Relaxed surfaces of Ge2TeSe (P2/m)

Miller indices refer to the conventional cell with roughly a = 6.7 Å, b = 3.9 Å, c = 8.8 Å, beta = 107.4°. A slab's termination, or an adsorbate's site, needn't be the most stable one. Unless it was free, the lattice is the bulk crystal's, which may come from another functional.

A (001) slab (8 Ge, 4 Se and 4 Te atoms), relaxed in r2SCAN:
16
Lattice="3.9058 0 0 0 6.7285 0 0 0 27.6373" pbc="T T F"
Te 0 3.335 7.135
Se 1.953 0 7.367
Ge 0 5.631 8.648
Ge 1.953 2.186 8.66
Ge 0 1.1 10.593
Ge 1.953 4.542 10.577
Se 1.953 0 11.874
Te 0 3.398 12.107
Te 0 0.872 15.53
Se 1.953 4.27 15.763
Ge 0 3.169 17.045
Ge 1.953 6.456 17.06
Ge 1.953 2.083 18.977
Ge 0 5.367 18.989
Se 1.953 4.27 20.27
Te 0 0.934 20.502
